Relaxed point defects in InGaAuAgO4 (Pmma)

Each is one defect in a periodic cell, named by the atoms that it adds and removes. Nearby atoms may have rearranged, and its site needn't be the most stable one. Unless it was free, the lattice is the bulk crystal's, which may come from another functional.

Ag in place of one In atom (Ag13Au12Ga12In11O48, charge -2), loosely relaxed in r2SCAN:
96
Lattice="0 0 10.8967 0 -9.485 5.4484 12.4233 0 0" pbc="T T T"
In 6.209 0.001 -0.001
O 7.198 -1.578 1.043
Ag 9.313 -1.597 1.017
O 11.355 -1.711 1.176
O 1.074 -3.168 1.948
Au 3.105 -3.158 1.903
O 5.162 -3.159 1.929
O 1.082 -0.004 2.132
Ga 12.421 -4.743 2.724
Ga 0.007 -1.569 2.728
Ga 6.205 -1.577 2.722
O 7.26 -3.164 3.52
O 7.258 0 3.522
Au 9.322 -3.182 3.586
O 11.361 -3.208 3.562
Au 9.315 -0.002 3.585
O 11.345 -0.003 3.569
O 0.987 -4.77 4.405
O 5.218 -4.744 4.401
O 0.984 -1.61 4.431
O 5.22 -1.581 4.403
Ag 3.091 -4.775 4.481
Ag 3.092 -1.601 4.507
In 0.004 -6.404 5.447
In 6.212 -6.325 5.446
In 0 -3.2 5.448
In 6.211 -3.162 5.446
In -0.001 -0.001 5.448
Ag 9.333 -4.768 6.412
Ag 9.33 -1.593 6.389
O 7.202 -7.905 6.492
Ag 9.318 -7.905 6.454
O 11.436 -4.772 6.492
O 7.205 -4.743 6.491
O 7.202 -1.583 6.492
O 11.438 -1.612 6.464
O 11.363 -7.779 6.619
O 1.058 -3.197 7.343
Au 3.097 -3.171 7.315
O 1.079 0.001 7.326
Au 3.089 -9.48 7.436
O 5.16 -9.482 7.374
O 1.075 -6.316 7.397
Au 3.107 -6.316 7.353
O 5.164 -6.321 7.376
O 5.157 -3.161 7.372
Ga 0.009 -7.923 8.174
Ga 6.206 -7.906 8.17
Ga 6.21 -4.741 8.169
Ga 12.421 -4.745 8.172
Ga 6.213 -1.578 8.171
Ga 12.412 -1.565 8.169
O 11.333 0.001 8.751
O 11.346 -3.171 8.948
Au 9.327 0.001 8.903
O 7.262 -6.321 8.968
Au 9.323 -6.307 9.027
O 11.361 -6.289 9.004
O 7.256 -3.162 8.965
Au 9.314 -3.162 8.99
O 7.258 -0.001 8.968
O 1.049 -1.697 9.732
O 5.215 -4.74 9.848
O 5.214 -1.578 9.848
O 0.984 -7.876 9.877
O 5.22 -7.901 9.851
O 0.985 -4.714 9.852
Ag 3.088 -4.715 9.927
Ag 3.096 -1.573 9.89
Ag 3.093 -7.892 9.952
In 6.212 -9.484 10.895
In -0.001 -6.288 10.896
In 6.21 -6.32 10.895
In 6.206 -3.157 10.895
In 12.417 -3.084 10.9
Ag 12.393 -0.001 10.894
Ag 9.33 -7.881 11.833
O 7.202 -7.901 11.938
O 11.438 -7.876 11.911
O 7.202 -4.737 11.938
Ag 9.33 -4.708 11.86
O 11.433 -4.72 11.94
Au 3.108 -9.478 12.753
O 5.164 -9.483 12.818
O 1.059 -6.281 12.785
Au 3.099 -6.297 12.754
O 5.161 -6.32 12.82
Ga 6.215 -7.905 13.619
Ga 12.415 -7.92 13.614
Ga 6.21 -4.741 13.617
O 7.258 -6.323 14.412
Au 9.316 -6.32 14.436
O 11.348 -6.321 14.397
O 1.059 -7.786 15.174
Ag 3.104 -7.888 15.326
O 5.22 -7.905 15.297

Ag in place of one In atom (Ag13Au12Ga12In11O48, charge -1, atomic moments summing to 1 μB), relaxed in r2SCAN:
96
Lattice="0 0 10.8967 0 -9.485 5.4484 12.4233 0 0" pbc="T T T"
Ag 12.42 -0.003 0.003
O 7.222 -1.581 1.033
Ag 9.347 -1.561 0.989
O 11.44 -1.593 1.109
O 1.072 -3.167 1.942
Au 3.113 -3.15 1.895
O 5.166 -3.155 1.925
O 1.122 -0.002 2.152
Ga 12.42 -4.746 2.728
Ga 0.046 -1.56 2.742
Ga 6.231 -1.579 2.716
O 7.274 -3.167 3.516
O 11.373 -3.182 3.528
O 7.278 0 3.524
Au 9.329 -3.165 3.558
O 11.364 -0.005 3.558
O 0.989 -4.776 4.409
O 5.218 -4.74 4.397
O 5.23 -1.581 4.391
Ag 3.098 -4.76 4.48
O 1 -1.615 4.45
Ag 3.11 -1.599 4.508
In 6.209 -6.324 5.443
In 6.211 -3.16 5.443
In 12.421 -6.376 5.451
In 12.421 -3.197 5.451
In 12.421 -0.002 5.451
Ag 9.346 -7.913 6.437
Ag 9.321 -4.757 6.411
Ag 9.311 -1.592 6.386
O 7.221 -7.901 6.481
O 11.43 -4.776 6.495
O 7.202 -4.74 6.488
O 7.191 -1.58 6.495
O 11.419 -1.615 6.453
O 11.438 -7.895 6.56
Au 3.113 -6.315 7.342
Au 3.09 -3.16 7.333
O 1.056 -0.001 7.344
Au 3.129 -9.475 7.429
O 5.185 -9.484 7.374
O 1.072 -6.321 7.389
O 5.166 -6.326 7.374
O 1.045 -3.179 7.374
O 5.145 -3.162 7.369
Ga 0.045 -7.93 8.191
Ga 6.23 -7.904 8.165
Ga 6.208 -4.74 8.165
Ga 12.42 -4.746 8.176
Ga 6.189 -1.577 8.169
Ga 12.376 -1.562 8.161
O 11.298 -0.005 8.749
Au 9.328 -9.482 9.025
O 7.273 -6.318 8.964
Au 9.329 -6.312 9.006
O 11.374 -6.314 8.978
O 7.252 -3.157 8.96
Au 9.306 -3.156 8.995
O 11.347 -3.171 8.962
O 7.234 0 8.962
O 5.23 -7.902 9.84
O 5.217 -4.742 9.845
O 0.981 -1.596 9.792
O 1.002 -7.877 9.897
O 0.988 -4.716 9.857
Ag 3.098 -4.723 9.927
Ag 3.073 -1.565 9.904
O 5.198 -1.581 9.853
Ag 3.111 -7.888 9.955
In 6.211 -9.484 10.892
In 0 -6.299 10.9
In 6.21 -6.321 10.892
In 6.21 -3.158 10.891
In -0.001 -3.114 10.9
Ag 9.31 -7.88 11.834
O 7.19 -7.901 11.943
O 11.418 -7.876 11.902
O 7.202 -4.742 11.936
Ag 9.322 -4.72 11.859
O 11.432 -4.716 11.942
Au 3.092 -9.475 12.764
O 5.141 -9.483 12.811
O 1.047 -6.31 12.823
Au 3.091 -6.303 12.781
O 5.145 -6.318 12.818
Ga 6.189 -7.905 13.618
Ga 12.374 -7.931 13.609
Ga 6.208 -4.741 13.613
Au 9.29 -9.479 14.359
O 7.251 -6.327 14.409
Au 9.304 -6.319 14.445
O 11.346 -6.326 14.41
O 0.978 -7.899 15.242
O 5.197 -7.902 15.302
Ag 3.072 -7.919 15.351
In 6.209 -9.484 16.341

Ga in place of one O atom (Ag12Au12Ga13In12O47, charge +1), loosely relaxed in r2SCAN:
96
Lattice="0 0 10.8967 0 -9.485 5.4484 12.4233 0 0" pbc="T T T"
O 7.182 -1.6 1.043
Ag 9.296 -1.579 0.953
O 11.408 -1.541 1.028
O 1.027 -3.143 1.89
Au 3.069 -3.145 1.881
O 5.114 -3.145 1.96
O 5.15 -0.005 1.951
Ga 6.171 -4.752 2.738
Ga 6.219 -1.588 2.723
Ga 12.406 -1.56 2.693
O 11.317 -3.148 3.474
O 7.328 -0.026 3.476
O 7.204 -3.152 3.555
Au 9.268 -3.153 3.55
O 0.961 -1.578 4.344
Ag 3.048 -5.063 4.44
O 0.955 -4.705 4.381
O 5.154 -4.744 4.412
O 5.216 -1.422 4.444
Ag 3.01 -2.356 4.646
In 12.365 -6.278 5.408
In 12.349 -3.115 5.413
In 6.162 -6.33 5.463
In 6.143 -3.159 5.467
In 6.615 -0.009 5.495
Ag 9.276 -7.88 6.371
O 11.38 -7.874 6.433
Ag 9.259 -4.726 6.411
Ag 9.395 -1.589 6.438
O 11.494 -1.472 6.449
O 7.174 -7.903 6.493
O 7.138 -4.752 6.506
O 11.38 -4.699 6.469
O 7.273 -1.681 6.534
O 1.028 -9.438 7.343
O 1.015 -6.283 7.343
O 1.037 -3.139 7.347
O 5.256 -0.012 7.327
Au 3.079 -9.456 7.354
O 5.109 -6.352 7.41
Au 3.067 -6.316 7.355
Au 3.075 -3.16 7.359
O 5.119 -3.157 7.396
Ga 12.314 -7.861 8.097
Ga 12.377 -4.69 8.138
Ga 0.014 -1.532 8.141
Ga 6.227 -7.913 8.175
Ga 6.175 -4.757 8.193
Ga 6.216 -1.59 8.191
O 11.326 -6.307 8.934
O 11.333 -3.117 8.925
Au 9.374 -9.466 8.973
O 11.411 -9.41 8.964
O 7.21 -6.338 8.993
Au 9.269 -6.311 8.995
O 7.228 -3.188 8.989
Au 9.284 -3.156 9.001
O 7.274 -0.009 8.984
Ag 2.068 -7.617 9.74
O 0.946 -4.692 9.809
O 0.982 -1.565 9.834
O 5.28 -8.057 9.894
O 5.156 -4.765 9.864
Ag 3.047 -4.737 9.931
Ag 3.087 -1.574 9.906
O 5.196 -1.584 9.855
Ga 3.84 -9.372 9.971
In 0.177 -9.395 10.852
In 6.138 -6.342 10.913
In 12.392 -6.317 10.87
In 6.164 -3.177 10.909
In 12.367 -3.131 10.867
In 6.204 -0.012 10.901
O 11.454 -7.911 11.927
Ag 9.371 -7.844 11.914
Ag 9.27 -4.733 11.855
O 11.398 -4.737 11.901
O 7.265 -7.823 11.99
O 7.145 -4.75 11.957
Au 3.187 -9.477 12.744
O 1.118 -9.45 12.843
O 5.118 -6.351 12.83
O 1.029 -6.285 12.832
Au 3.069 -6.334 12.754
Ga 0.005 -7.877 13.608
Ga 6.205 -7.909 13.638
Ga 12.383 -4.717 13.591
O 11.372 -9.457 14.389
O 7.222 -6.313 14.443
O 11.328 -6.3 14.386
Au 9.323 -9.476 14.455
Au 9.278 -6.297 14.465
Ag 3.083 -8.004 15.345
O 0.981 -7.86 15.295
O 5.192 -7.925 15.305
In 12.41 -9.46 16.309

Ga in place of one O atom (Ag12Au12Ga13In12O47, charge +3), loosely relaxed in r2SCAN:
96
Lattice="0 0 10.8967 0 -9.485 5.4484 12.4233 0 0" pbc="T T T"
In 0.008 -0.009 0.025
O 7.229 -1.58 1.044
Ag 9.33 -1.603 0.962
O 11.452 -1.553 1.101
Au 3.186 -0.151 1.843
Au 3.132 -3.184 1.903
O 5.172 -3.172 1.923
O 1.118 -0.019 1.947
O 5.185 -0.035 1.927
O 1.077 -3.171 1.953
Ga 0.028 -1.637 2.746
Ga 6.22 -1.61 2.72
Ga 0.014 -4.745 2.761
O 7.292 -3.169 3.514
O 11.38 -3.166 3.55
O 7.242 -0.024 3.53
Au 9.327 -3.181 3.568
Au 9.241 -0.174 3.646
O 11.339 -0.034 3.616
O 1.007 -4.738 4.444
O 5.233 -4.736 4.397
O 5.222 -1.594 4.398
O 1.003 -1.549 4.413
Ag 3.128 -4.726 4.489
Ag 3.126 -1.627 4.514
In 6.225 -6.311 5.436
In 6.24 -3.156 5.446
In 0.015 -6.325 5.474
In 0.001 -3.169 5.481
In 0.083 -0.013 5.504
Ag 9.18 -7.913 5.956
O 11.311 -7.908 6.442
Ag 9.335 -4.724 6.411
Ag 9.33 -1.572 6.444
O 7.154 -7.905 6.518
O 7.235 -4.735 6.493
O 7.223 -1.562 6.484
O 11.455 -1.572 6.516
O 11.455 -4.782 6.55
Au 3.196 -6.176 7.293
Au 3.129 -3.138 7.349
O 1.125 -6.313 7.399
O 5.195 -6.282 7.376
O 1.076 -3.156 7.4
O 5.169 -3.146 7.37
Au 3.136 -0.011 7.379
Ga 6.169 -7.903 8.189
Ga 10.83 -7.904 8.2
Ga 0.029 -4.696 8.194
Ga 6.228 -4.708 8.169
Ga 0.013 -1.585 8.208
Ga 6.235 -1.576 8.167
Ga 1.55 -7.91 8.402
O 7.247 -6.301 8.982
O 7.293 -3.15 8.963
O 11.382 -3.168 8.998
Au 9.329 -3.147 9.022
O 7.296 -0.002 8.961
Au 9.334 -0.018 8.986
O 11.345 -6.299 9.072
Au 9.246 -6.156 9.109
O 5.226 -4.724 9.846
O 5.23 -1.586 9.843
O 5.146 -7.9 9.851
O 1.01 -4.777 9.857
Ag 3.132 -4.704 9.946
O 1.004 -1.592 9.888
Ag 3.124 -1.6 9.931
Ag 2.908 -7.884 10.464
In 6.169 -9.474 10.901
In 6.173 -6.329 10.902
In 0.004 -3.163 10.929
In 6.24 -3.163 10.896
In 6.217 -0.009 10.884
In 0.105 -6.321 10.952
O 7.216 -7.902 11.928
Ag 9.346 -7.9 11.885
O 11.514 -7.904 11.883
O 7.226 -4.756 11.933
Ag 9.336 -4.749 11.893
O 11.465 -4.763 11.961
O 5.166 -9.483 12.839
Au 3.135 -6.314 12.837
O 5.166 -6.318 12.841
O 1.09 -9.481 12.877
O 1.09 -6.331 12.888
Ga 6.243 -7.902 13.619
Ga 6.237 -4.743 13.616
Ga 0.023 -7.91 13.66
O 11.386 -9.48 14.422
O 7.298 -6.322 14.41
Au 9.337 -6.317 14.433
O 11.389 -6.34 14.425
O 5.232 -7.901 15.29
O 0.999 -7.911 15.372
Ag 3.126 -7.907 15.388

Ga in place of one O atom (Ag12Au12Ga13In12O47, charge -1), loosely relaxed in r2SCAN:
96
Lattice="0 0 10.8967 0 -9.485 5.4484 12.4233 0 0" pbc="T T T"
In 6.148 -0.011 0.038
In 0.31 -0.012 0.065
Au 3.133 -0.32 0.627
O 7.245 -1.59 1.038
Ag 9.368 -1.496 0.973
O 11.499 -1.512 1.065
O 5.163 -3.155 1.916
Au 3.103 -3.119 1.897
O 1.044 -3.123 1.965
O 5.249 -0.015 2.015
Ga 12.419 -4.717 2.742
Ga 6.217 -1.561 2.727
Ga 12.377 -1.543 2.786
O 7.254 -3.163 3.511
Au 9.296 -3.149 3.537
O 11.34 -3.134 3.522
O 7.26 -0.018 3.601
Ag 3.116 -7.639 4.39
O 5.195 -4.739 4.4
O 5.204 -1.613 4.424
O 0.963 -4.696 4.451
Ag 3.08 -4.666 4.472
O 0.956 -1.575 4.455
Ag 3.088 -1.606 4.54
In 6.226 -3.163 5.444
In 6.189 -6.327 5.455
In 12.376 -6.298 5.466
In 12.346 -3.131 5.479
Ag 9.267 -7.938 6.354
O 11.368 -7.94 6.407
Ag 9.282 -4.781 6.427
Ag 9.322 -1.491 6.44
O 7.179 -7.889 6.509
O 7.182 -4.756 6.489
O 11.382 -4.743 6.526
O 7.195 -1.571 6.499
O 11.45 -1.502 6.512
Au 3.086 -3.291 7.182
O 1.041 -3.218 7.344
O 5.132 -3.204 7.341
O 0.978 -6.364 7.434
Au 3.042 -6.385 7.382
O 5.101 -6.333 7.376
Au 3.115 -0.002 7.448
O 5.157 -0.006 7.418
O 0.898 -9.327 7.691
Ga 12.114 -7.901 8.132
Ga 6.178 -7.933 8.21
Ga 6.175 -4.762 8.166
Ga 12.411 -4.742 8.191
Ga 6.252 -1.582 8.18
Ga 12.368 -1.564 8.203
Ga 2.826 -8.948 8.321
O 7.262 -3.199 8.933
O 11.339 -6.362 9.022
O 7.232 -6.323 8.955
Au 9.275 -6.337 9.029
Au 9.302 -3.198 8.974
O 11.338 -3.194 8.962
O 7.287 -0.007 9.005
Au 9.268 -9.479 9.144
O 11.291 -9.437 9.119
Au 9.341 -0.01 9.081
O 11.39 -0.005 9.071
Ag 3.116 -2.027 9.562
O 0.988 -4.744 9.849
O 0.971 -1.699 9.799
O 5.258 -1.632 9.815
O 5.184 -7.875 9.897
Ag 3.099 -4.875 9.941
O 5.202 -4.732 9.858
Ag 2.635 -7.85 10.53
In 6.132 -9.471 10.913
In 0.141 -9.368 10.942
In 0.159 -6.418 10.92
In 6.196 -6.332 10.898
In 6.258 -3.168 10.895
In 12.381 -3.174 10.923
Ag 9.348 -4.782 11.845
Ag 9.307 -7.901 11.934
O 7.222 -4.757 11.934
O 11.47 -4.794 11.926
O 7.197 -7.909 11.968
O 11.4 -7.888 12.042
O 5.154 -6.288 12.83
Au 3.113 -6.221 12.828
O 1.07 -9.481 12.939
O 1.068 -6.258 12.932
Ga 6.254 -7.907 13.641
Ga 6.2 -4.73 13.612
Ga 12.355 -7.894 13.699
O 7.258 -6.29 14.418
O 11.331 -6.263 14.446
Au 9.294 -6.271 14.471
O 5.254 -7.889 15.274
O 0.968 -7.813 15.306

Ga in place of one O atom (Ag12Au12Ga13In12O47, charge +2, atomic moments summing to 0.8 μB), relaxed in r2SCAN:
96
Lattice="0 0 10.8967 0 -9.485 5.4484 12.4233 0 0" pbc="T T T"
O 7.175 -1.589 1.048
Ag 9.294 -1.569 0.956
O 11.413 -1.536 1.027
O 1.025 -3.145 1.889
Au 3.067 -3.14 1.876
O 5.107 -3.136 1.962
O 5.134 -0.003 1.962
Ga 6.167 -4.744 2.742
Ga 6.201 -1.582 2.724
Ga 12.403 -1.567 2.694
O 11.315 -3.141 3.483
O 7.311 -0.017 3.483
O 7.193 -3.129 3.562
Au 9.261 -3.133 3.561
O 0.974 -1.583 4.344
Ag 3.051 -5.049 4.444
O 0.956 -4.711 4.383
O 5.154 -4.735 4.417
O 5.172 -1.398 4.458
Ag 3.007 -2.339 4.627
In 12.369 -6.288 5.399
In 12.346 -3.13 5.419
In 6.162 -6.327 5.463
In 6.15 -3.16 5.474
In 6.617 -0.004 5.497
Ag 9.258 -7.887 6.354
O 11.365 -7.886 6.4
Ag 9.263 -4.744 6.426
Ag 9.399 -1.599 6.439
O 11.503 -1.484 6.45
O 7.158 -7.907 6.497
O 7.143 -4.755 6.514
O 11.387 -4.722 6.479
O 7.275 -1.679 6.528
Au 3.067 -6.318 7.344
O 1.044 -3.158 7.349
O 5.262 -0.008 7.316
Au 3.08 -9.457 7.404
O 1.031 -9.428 7.362
O 1.01 -6.318 7.361
O 5.105 -6.348 7.41
Au 3.081 -3.161 7.351
O 5.123 -3.152 7.394
Ga 12.274 -7.879 8.057
Ga 12.383 -4.707 8.142
Ga 0.023 -1.548 8.137
Ga 6.207 -7.91 8.177
Ga 6.179 -4.756 8.195
Ga 6.231 -1.593 8.191
O 11.338 -6.347 8.949
O 11.345 -3.134 8.93
Au 9.365 -9.456 8.985
O 11.415 -9.403 8.974
O 7.201 -6.358 9.005
Au 9.267 -6.347 9.018
O 7.235 -3.187 8.992
Au 9.292 -3.168 9.007
O 7.28 -0.006 8.975
Ag 2.108 -7.536 9.724
O 0.946 -4.732 9.823
O 0.997 -1.575 9.829
O 5.192 -1.578 9.847
O 5.223 -8.06 9.903
O 5.161 -4.759 9.863
Ag 3.055 -4.709 9.932
Ag 3.092 -1.564 9.883
Ga 3.825 -9.363 9.994
In 0.184 -9.417 10.854
In 6.129 -6.335 10.92
In 12.349 -6.293 10.897
In 6.167 -3.168 10.912
In 12.372 -3.132 10.868
In 6.204 -0.01 10.895
O 11.481 -7.924 11.904
Ag 9.381 -7.847 11.908
Ag 9.256 -4.718 11.87
O 11.382 -4.717 11.915
O 7.266 -7.814 11.981
O 7.137 -4.743 11.964
Au 3.211 -9.474 12.705
O 1.145 -9.459 12.821
O 1.028 -6.284 12.816
Au 3.069 -6.32 12.753
O 5.115 -6.348 12.836
Ga 0.022 -7.884 13.602
Ga 6.218 -7.902 13.637
Ga 12.381 -4.713 13.597
Au 9.334 -9.479 14.44
O 11.39 -9.463 14.371
O 7.225 -6.308 14.444
O 11.337 -6.312 14.374
Au 9.283 -6.301 14.458
Ag 3.09 -7.99 15.317
O 0.998 -7.87 15.29
O 5.189 -7.926 15.298
In 12.418 -9.469 16.299

Ga in place of one Ag atom (Ag11Au12Ga13In12O48, charge +2), loosely relaxed in r2SCAN:
96
Lattice="0 0 10.8967 0 -9.485 5.4484 12.4233 0 0" pbc="T T T"
Ag 9.32 -1.558 1.004
O 7.205 -1.558 1.067
O 11.434 -1.557 1.068
O 1.064 -3.152 1.932
Au 3.108 -3.152 1.878
O 5.151 -3.152 1.931
Au 3.108 -0.09 1.925
O 1.08 -0.004 1.941
O 5.135 -0.006 1.939
Ga 6.219 -4.74 2.73
Ga 12.419 -4.739 2.731
Ga -0.001 -1.591 2.736
Ga 6.218 -1.591 2.735
O 7.267 -3.155 3.526
O 11.371 -3.154 3.526
Au 9.319 -3.149 3.559
O 0.997 -4.742 4.414
O 5.216 -4.742 4.413
O 1.01 -1.587 4.406
O 5.205 -1.587 4.405
Ag 3.107 -4.762 4.474
Ag 3.108 -1.669 4.526
In 6.224 -6.324 5.439
In 12.413 -6.324 5.439
In 6.231 -3.171 5.461
In 12.407 -3.171 5.462
In 0.072 -0.011 5.461
In 6.146 -0.012 5.46
Ag 9.319 -7.905 6.428
Ag 9.32 -1.565 6.418
O 7.193 -7.905 6.497
O 11.445 -7.904 6.498
O 7.205 -4.766 6.519
Ag 9.319 -4.768 6.463
O 11.433 -4.765 6.52
O 7.197 -1.578 6.494
O 11.443 -1.577 6.495
Au 3.108 -3.181 7.337
Au 3.108 -0.016 7.346
O 1.078 -6.311 7.393
Au 3.108 -6.251 7.4
O 5.137 -6.312 7.392
O 1.066 -3.169 7.382
O 5.151 -3.17 7.381
O 1.075 -0.004 7.388
O 5.142 -0.005 7.385
Ga 6.226 -7.905 8.167
Ga 12.412 -7.904 8.167
Ga 6.221 -4.733 8.19
Ga 12.417 -4.732 8.191
Ga 6.219 -1.585 8.175
Ga 12.421 -1.585 8.175
O 7.225 -9.432 9.008
O 11.414 -9.433 9.008
O 7.225 -6.383 9.012
O 11.412 -6.384 9.013
O 7.268 -3.172 8.976
Au 9.319 -3.177 9.01
O 11.37 -3.171 8.975
Au 9.32 -9.43 9.061
Au 9.318 -6.391 9.068
Ga 3.107 -7.912 9.274
O 1.327 -7.905 9.819
O 4.889 -7.907 9.819
O 1.007 -4.739 9.858
O 5.206 -4.74 9.857
O 0.996 -1.584 9.859
Ag 3.107 -1.584 9.905
O 5.218 -1.585 9.858
Ag 3.106 -4.668 9.982
In 0.071 -6.316 10.913
In 6.144 -6.316 10.913
In 6.231 -3.155 10.91
In 12.406 -3.155 10.911
In 6.223 0 10.883
In 12.414 0 10.884
Ag 9.32 -7.899 11.824
O 7.14 -7.906 11.884
O 11.5 -7.906 11.885
Ag 9.32 -4.764 11.867
O 7.197 -4.748 11.945
O 11.442 -4.749 11.946
O 1.072 -6.318 12.842
Au 3.108 -6.303 12.829
O 5.143 -6.318 12.84
Ga 0.011 -7.905 13.618
Ga 6.205 -7.905 13.617
O 7.265 -9.477 14.4
Au 9.319 -9.473 14.428
O 11.372 -9.477 14.4
O 7.265 -6.336 14.404
Au 9.319 -6.343 14.431
O 11.372 -6.336 14.404
O 1.009 -7.904 15.309
Ag 3.107 -7.916 15.334
O 5.205 -7.905 15.308

Ga in place of one Ag atom (Ag11Au12Ga13In12O48, charge +1, atomic moments summing to 0.9 μB), loosely relaxed in r2SCAN:
96
Lattice="0 0 10.8967 0 -9.485 5.4484 12.4233 0 0" pbc="T T T"
Ag 9.32 -1.571 0.996
O 7.212 -1.576 1.056
O 11.427 -1.574 1.058
O 1.061 -3.16 1.929
Au 3.108 -3.152 1.885
O 5.155 -3.16 1.928
Au 3.109 -0.05 1.928
O 1.058 -0.013 1.931
O 5.159 -0.013 1.931
Ga 0 -4.744 2.73
Ga 6.215 -4.746 2.729
Ga 6.22 -1.589 2.728
Ga 12.42 -1.589 2.729
O 7.269 -3.164 3.52
O 11.369 -3.162 3.521
Au 9.319 -3.163 3.555
O 0.996 -4.742 4.413
O 5.218 -4.744 4.413
O 1.002 -1.589 4.402
O 5.214 -1.59 4.401
Ag 3.107 -4.755 4.483
Ag 3.108 -1.646 4.513
In 6.225 -6.325 5.445
In 12.413 -6.323 5.445
In 6.23 -3.167 5.455
In 12.409 -3.165 5.455
In 0.055 -0.004 5.458
In 6.161 -0.004 5.458
Ag 9.319 -7.903 6.432
Ag 9.32 -1.555 6.415
O 7.204 -7.907 6.497
O 11.435 -7.906 6.498
O 7.212 -4.752 6.509
Ag 9.32 -4.752 6.452
O 11.428 -4.75 6.509
O 7.198 -1.576 6.495
O 11.441 -1.574 6.496
Au 3.108 -3.166 7.337
O 1.056 -6.307 7.384
Au 3.108 -6.258 7.379
O 5.16 -6.309 7.383
O 1.062 -3.166 7.378
O 5.154 -3.167 7.377
O 1.067 -0.004 7.393
Au 3.108 -0.007 7.36
O 5.148 -0.005 7.392
Ga 6.231 -7.907 8.172
Ga 12.408 -7.906 8.172
Ga 6.223 -4.739 8.184
Ga 12.415 -4.738 8.184
Ga 0.001 -1.582 8.176
Ga 6.215 -1.584 8.175
O 7.245 -9.456 8.999
Au 9.32 -9.458 9.039
O 11.395 -9.455 8.998
O 7.245 -6.362 9.002
Au 9.319 -6.354 9.049
O 11.392 -6.361 9.001
O 7.27 -3.166 8.97
Au 9.319 -3.165 9.004
O 11.368 -3.165 8.969
Ga 3.107 -7.9 9.343
O 1.186 -7.906 9.832
O 5.028 -7.908 9.832
O 1.001 -4.738 9.854
O 5.213 -4.74 9.854
O 0.994 -1.586 9.86
Ag 3.106 -1.582 9.938
O 5.219 -1.587 9.859
Ag 3.106 -4.686 9.959
In 0.054 -6.325 10.908
In 6.159 -6.327 10.908
In 6.23 -3.162 10.904
In 12.407 -3.162 10.904
In 6.224 -0.004 10.891
In 12.414 -0.003 10.892
Ag 9.319 -7.899 11.83
O 7.166 -7.907 11.912
O 11.472 -7.906 11.913
O 7.197 -4.755 11.944
Ag 9.319 -4.768 11.867
O 11.441 -4.754 11.945
O 1.068 -6.32 12.844
Au 3.108 -6.31 12.804
O 5.147 -6.321 12.843
Ga 0.005 -7.905 13.623
Ga 6.21 -7.906 13.622
O 7.268 -9.482 14.412
Au 9.319 -9.477 14.444
O 11.37 -9.481 14.412
O 7.268 -6.335 14.413
Au 9.319 -6.333 14.448
O 11.369 -6.333 14.413
O 1 -7.905 15.311
O 5.214 -7.907 15.31
Ag 3.107 -7.911 15.355

Ga in place of one Au atom (Ag12Au11Ga13In12O48, charge +2), loosely relaxed in r2SCAN:
96
Lattice="0 0 10.8967 0 -9.485 5.4484 12.4233 0 0" pbc="T T T"
Ag 9.319 -1.554 0.951
O 7.133 -1.535 1.063
O 11.505 -1.535 1.068
O 1.072 -3.162 1.938
Au 3.108 -3.177 1.902
O 5.144 -3.162 1.932
Ga 6.221 -1.64 2.743
Ga 12.417 -1.64 2.747
O 7.266 -3.178 3.529
O 11.371 -3.178 3.532
O 7.226 -0.01 3.474
Au 9.319 -0.017 3.498
O 11.413 -0.01 3.476
Au 9.318 -3.161 3.558
O 1.008 -4.756 4.402
O 5.207 -4.756 4.399
Ag 3.107 -4.749 4.446
O 1.018 -1.58 4.387
O 5.194 -1.58 4.381
Ag 3.106 -1.55 4.41
In 6.217 -6.337 5.439
In 12.418 -6.332 5.444
In 6.219 -0.012 5.441
In 12.418 -0.009 5.445
In 0.012 -3.184 5.455
In 6.202 -3.18 5.451
Ag 9.32 -7.934 6.388
Ag 9.317 -4.759 6.425
Ag 9.32 -1.593 6.427
O 7.157 -7.946 6.495
O 11.484 -7.945 6.498
O 7.196 -4.769 6.501
O 11.437 -4.767 6.505
O 7.2 -1.598 6.48
O 11.44 -1.598 6.483
Au 3.108 -3.217 7.335
Au 3.108 -0.022 7.322
O 1.354 -9.396 7.357
O 4.861 -9.397 7.353
Au 3.107 -6.356 7.373
O 1.083 -6.338 7.381
O 5.131 -6.339 7.376
O 1.068 -3.19 7.372
O 5.148 -3.19 7.368
O 1.062 -0.013 7.365
O 5.154 -0.014 7.361
Ga 3.108 -8.947 7.582
Ga 6.229 -7.889 8.178
Ga 12.409 -7.888 8.183
Ga 6.223 -4.733 8.182
Ga 12.412 -4.732 8.185
Ga 6.225 -1.583 8.167
Ga 12.415 -1.582 8.17
Au 9.318 -6.355 8.992
O 7.262 -6.339 8.961
O 11.374 -6.338 8.965
O 7.267 -3.161 8.97
Au 9.319 -3.164 9.017
O 11.372 -3.161 8.974
O 7.261 -0.005 8.971
Au 9.319 -0.007 9.028
O 11.377 -0.005 8.974
O 1.023 -7.913 9.849
O 5.19 -7.914 9.845
O 1.015 -1.593 9.837
Ag 3.109 -1.628 9.849
O 5.202 -1.593 9.835
O 0.995 -4.752 9.854
O 5.216 -4.752 9.85
Ag 3.108 -7.917 10.041
Ag 3.106 -4.723 9.968
In 6.224 -6.321 10.897
In 12.412 -6.322 10.901
In 0.012 -3.157 10.902
In 6.205 -3.16 10.898
In 0.068 -0.004 10.886
In 6.147 -0.001 10.882
O 7.204 -7.914 11.925
Ag 9.318 -7.913 11.875
O 11.432 -7.913 11.929
O 7.202 -4.733 11.947
Ag 9.32 -4.727 11.887
O 11.437 -4.732 11.95
O 1.063 -6.335 12.814
Au 3.107 -6.341 12.764
O 5.152 -6.336 12.809
Ga 6.217 -7.917 13.609
Ga 12.42 -7.916 13.612
Ga 0.006 -4.763 13.623
Ga 6.208 -4.764 13.618
O 7.264 -6.342 14.411
O 11.373 -6.341 14.415
Au 9.318 -6.344 14.458
O 1.022 -7.901 15.288
Ag 3.105 -7.897 15.283
O 5.188 -7.903 15.283
